Relaxed surfaces of Pd8Sn2As (P4/mmm)

Miller indices refer to the conventional cell with roughly a = 4.0 Å, c = 10.8 Å. A slab's termination, or an adsorbate's site, needn't be the most stable one. Unless it was free, the lattice is the bulk crystal's, which may come from another functional.

A (001) slab (2 As, 16 Pd and 4 Sn atoms), relaxed in LDA:
22
Lattice="5.5885 0 0 0 5.5885 0 0 0 25.1175" pbc="T T F"
As 0 0 7.404
Pd 1.436 1.436 8.665
Pd 4.153 1.436 8.665
Pd 1.436 4.153 8.665
Pd 4.153 4.153 8.665
Pd 0 0 10.617
Sn 2.794 0 10.553
Sn 0 2.794 10.553
Pd 2.794 2.794 10.648
Pd 1.397 1.397 12.559
Pd 4.191 1.397 12.559
Pd 1.397 4.191 12.559
Pd 4.191 4.191 12.559
Pd 0 0 14.469
Pd 2.794 2.794 14.5
Sn 2.794 0 14.564
Sn 0 2.794 14.564
Pd 1.358 1.358 16.452
Pd 4.23 1.358 16.452
Pd 1.358 4.23 16.452
Pd 4.23 4.23 16.452
As 2.794 2.794 17.713

A (001) slab (1 As, 8 Pd and 2 Sn atoms), relaxed in LDA with the first 4 atoms held:
11
Lattice="3.9517 0 0 0 3.9517 0 0 0 23.6404" pbc="T T F"
Pd 0 0 10.599
Sn 1.976 1.976 10.604
Pd 1.976 0 12.559
Pd 0 1.976 12.559
As 0 0 7.199
Pd 1.976 0 8.599
Pd 0 1.976 8.599
Pd 0 0 14.489
Sn 1.976 1.976 14.564
Pd 1.976 0 16.386
Pd 0 1.976 16.386

A (113) slab (5 As, 40 Pd and 10 Sn atoms), relaxed in LDA:
55
Lattice="5.5885 0 0 2.7942 13.7011 0 0 0 23.5236" pbc="T T F"
Pd 1.394 0.39 7.224
Pd 4.195 0.39 7.224
Sn 2.794 2.751 7.217
As 5.588 12.022 7.239
Pd 5.588 2.771 7.313
Pd 1.398 5.152 7.426
Pd 4.191 5.152 7.426
Sn 5.588 7.521 7.41
Pd 2.794 7.542 7.502
Pd 4.238 9.948 7.598
Pd 6.939 9.948 7.598
Pd 4.203 12.279 9.297
Pd 6.974 12.279 9.297
Sn 5.588 1.012 9.448
Pd 2.794 1.013 9.514
As 2.794 10.297 9.496
Pd 1.401 3.427 9.572
Pd 4.187 3.427 9.572
Sn 2.794 5.833 9.658
Pd 5.588 5.834 9.692
Pd 4.193 8.254 9.776
Pd 6.984 8.254 9.776
Pd 4.182 10.589 11.53
Pd 6.995 10.589 11.53
Sn 5.588 12.998 11.634
Pd 2.794 13.019 11.65
Pd 1.397 1.722 11.762
Pd 4.191 1.722 11.762
As 5.588 8.572 11.762
Pd 2.794 4.126 11.873
Sn 5.588 4.147 11.889
Pd 1.407 6.555 11.994
Pd 4.182 6.555 11.994
Pd 4.193 8.891 13.747
Pd 6.984 8.891 13.747
Pd 5.588 11.311 13.831
Sn 2.794 11.312 13.866
Pd 1.393 0.017 13.952
Pd 4.196 0.017 13.952
Pd 5.588 2.431 14.01
As 2.794 6.847 14.027
Sn 2.794 2.431 14.076
Pd 1.386 4.865 14.227
Pd 4.203 4.865 14.227
Pd 4.238 7.197 15.926
Pd 6.939 7.197 15.926
Pd 2.794 9.603 16.021
Sn 5.588 9.623 16.114
Pd 4.191 11.993 16.098
Pd 6.986 11.993 16.098
Pd 2.794 0.673 16.211
Sn 5.588 0.692 16.307
Pd 1.401 3.054 16.3
Pd 4.188 3.054 16.3
As 5.588 5.122 16.285

A (112) slab (10 As, 80 Pd and 20 Sn atoms), relaxed in LDA:
110
Lattice="11.177 0 0 0 12.1935 0 0 0 26.6975" pbc="T T F"
As -0.001 12.072 7.2
Pd 1.385 10.19 7.79
Pd 9.794 10.189 7.797
Pd 4.257 10.16 7.857
Pd 6.919 10.157 7.861
Sn 0 7.806 8.049
Sn 5.589 7.777 8.042
Pd 2.802 7.818 8.129
Pd 8.376 7.817 8.135
Pd 4.191 5.465 8.449
Pd 1.398 5.47 8.46
Pd 6.988 5.465 8.453
Pd 9.778 5.47 8.464
Sn 2.812 3.104 8.675
Sn 8.363 3.104 8.68
Pd 5.591 3.113 8.783
Pd 11.174 3.114 8.775
Pd 1.405 0.731 8.957
Pd 4.228 0.737 9.02
Pd 6.944 0.732 9.022
Pd 9.768 0.73 8.956
As 2.834 11.011 9.546
As 8.342 11.008 9.549
Pd 1.412 8.986 10.22
Pd 9.763 8.981 10.227
Pd 4.184 8.966 10.255
Pd 6.993 8.96 10.26
Sn 2.792 6.566 10.536
Sn 8.384 6.565 10.548
Pd -0.001 6.572 10.56
Pd 5.589 6.556 10.556
Pd 1.4 4.188 10.892
Pd 4.189 4.183 10.892
Pd 6.991 4.189 10.901
Pd 9.775 4.193 10.901
Sn 11.175 1.792 11.144
Pd 2.781 1.815 11.191
Sn 5.589 1.784 11.161
Pd 8.395 1.814 11.189
Pd 1.403 11.601 11.486
Pd 4.192 11.593 11.523
Pd 6.988 11.592 11.528
Pd 9.771 11.6 11.488
As 5.591 9.644 12.112
As 11.174 9.654 12.085
Pd 1.397 7.689 12.681
Pd 4.194 7.675 12.691
Pd 6.986 7.671 12.708
Pd 9.78 7.685 12.7
Pd 2.794 5.273 13.02
Sn 5.59 5.27 13.044
Pd 8.383 5.275 13.049
Sn 11.176 5.279 13.037
Pd 4.191 2.895 13.349
Pd 6.987 2.888 13.345
Pd 9.78 2.895 13.349
Pd 1.396 2.903 13.353
Pd -0.001 0.516 13.649
Sn 2.793 0.52 13.653
Pd 5.588 0.517 13.678
Sn 8.384 0.512 13.66
Pd 1.397 10.312 13.989
Pd 4.189 10.309 14.007
Pd 6.986 10.295 14.016
Pd 9.78 10.299 13.998
As 2.792 8.34 14.585
As 8.385 8.33 14.613
Pd 1.394 6.392 15.169
Pd 4.19 6.391 15.175
Pd 6.979 6.383 15.212
Pd 9.789 6.384 15.209
Sn 2.793 4.006 15.536
Pd 5.601 3.976 15.506
Pd 11.165 3.976 15.508
Sn 8.384 3.998 15.553
Pd 1.392 1.601 15.796
Pd 4.194 1.607 15.806
Pd 6.983 1.602 15.806
Pd 9.785 1.598 15.797
Pd 2.794 11.428 16.142
Pd 8.384 11.412 16.137
Sn 11.175 11.419 16.149
Sn 5.591 11.418 16.161
Pd 1.39 9.024 16.437
Pd 4.198 9.017 16.443
Pd 6.971 8.997 16.478
Pd 9.797 9.003 16.47
As 0.041 6.976 17.148
As 5.549 6.973 17.152
Pd 1.438 5.058 17.676
Pd 4.154 5.053 17.677
Pd 6.978 5.06 17.74
Pd 9.791 5.061 17.742
Pd 2.792 2.678 17.915
Pd 8.386 2.677 17.923
Sn 0.02 2.686 18.018
Sn 5.57 2.686 18.023
Pd 1.395 0.325 18.244
Pd 4.192 0.326 18.248
Pd 6.985 0.32 18.237
Pd 9.782 0.321 18.233
Pd 0.007 10.167 18.563
Pd 5.58 10.166 18.568
Sn 8.383 10.178 18.648
Sn 2.794 10.206 18.656
Pd 1.463 7.827 18.836
Pd 4.126 7.824 18.841
Pd 6.998 7.794 18.908
Pd 9.766 7.795 18.901
As 8.384 5.912 19.498

A (102) slab (8 As, 64 Pd and 16 Sn atoms), relaxed in LDA:
88
Lattice="7.9033 0 0 0 13.4132 0 0 0 27.0513" pbc="T T F"
Pd 0 3.29 7.422
Pd 3.952 0.526 7.819
Pd 0 0.578 7.786
Pd 1.963 7.516 8.107
Pd 5.94 7.516 8.107
Pd 0 11.238 8.128
Pd 3.952 11.2 8.118
Sn 1.96 4.799 8.341
Sn 5.944 4.799 8.341
As 0 8.815 8.57
As 3.952 8.792 8.57
Pd 1.993 2.115 8.816
Pd 5.91 2.115 8.816
Sn 1.976 12.738 9.126
Sn 5.928 12.738 9.126
Pd 3.952 6.345 9.432
Pd 0 6.335 9.469
Pd 1.976 9.945 9.542
Pd 5.928 9.945 9.542
Pd 3.952 3.655 9.859
Pd 0 3.607 10.04
Pd 0 0.881 10.42
Pd 3.952 0.938 10.422
Pd 0 11.55 10.825
Pd 3.952 11.569 10.805
Pd 1.982 5.227 11.093
Pd 5.921 5.227 11.093
Pd 0 8.771 11.089
Pd 3.952 8.774 11.092
Sn 1.985 2.456 11.546
Sn 5.918 2.456 11.546
As 0 6.448 11.914
As 3.952 6.451 11.888
Pd 1.98 13.134 11.942
Pd 5.923 13.134 11.942
Sn 1.98 10.381 12.308
Sn 5.923 10.381 12.308
Pd 0 4.096 12.719
Pd 3.952 4.061 12.671
Pd 1.974 7.631 12.755
Pd 5.929 7.631 12.755
Pd 0 1.301 13.144
Pd 3.952 1.283 13.158
Pd 0 11.978 13.53
Pd 3.952 11.963 13.521
Pd 0 9.245 13.894
Pd 3.952 9.227 13.908
Pd 1.978 2.897 14.296
Pd 5.926 2.897 14.296
Pd 3.952 6.431 14.332
Pd 0 6.467 14.38
Sn 1.971 0.147 14.743
Sn 5.932 0.147 14.743
As 3.952 4.079 15.137
Pd 1.972 10.807 15.11
Pd 5.932 10.807 15.11
As 0 4.077 15.163
Sn 1.966 8.071 15.506
Sn 5.937 8.071 15.506
Pd 0 1.754 15.96
Pd 3.952 1.757 15.963
Pd 1.969 5.3 15.958
Pd 5.934 5.3 15.958
Pd 0 12.372 16.246
Pd 3.952 12.391 16.226
Pd 0 9.589 16.629
Pd 3.952 9.647 16.631
Pd 3.952 6.92 17.011
Pd 0 6.872 17.193
Pd 1.976 0.582 17.509
Pd 5.927 0.582 17.509
Pd 0 4.183 17.619
Pd 3.952 4.192 17.582
Sn 1.976 11.203 17.926
Sn 5.927 11.203 17.926
Pd 1.959 8.413 18.235
Pd 5.945 8.413 18.235
As 0 1.736 18.481
As 3.952 1.713 18.482
Sn 1.992 5.728 18.71
Sn 5.911 5.728 18.71
Pd 1.989 3.012 18.945
Pd 5.915 3.012 18.945
Pd 0 12.741 18.934
Pd 3.952 12.703 18.923
Pd 0 10.001 19.232
Pd 3.952 9.95 19.265
Pd 3.952 7.238 19.629
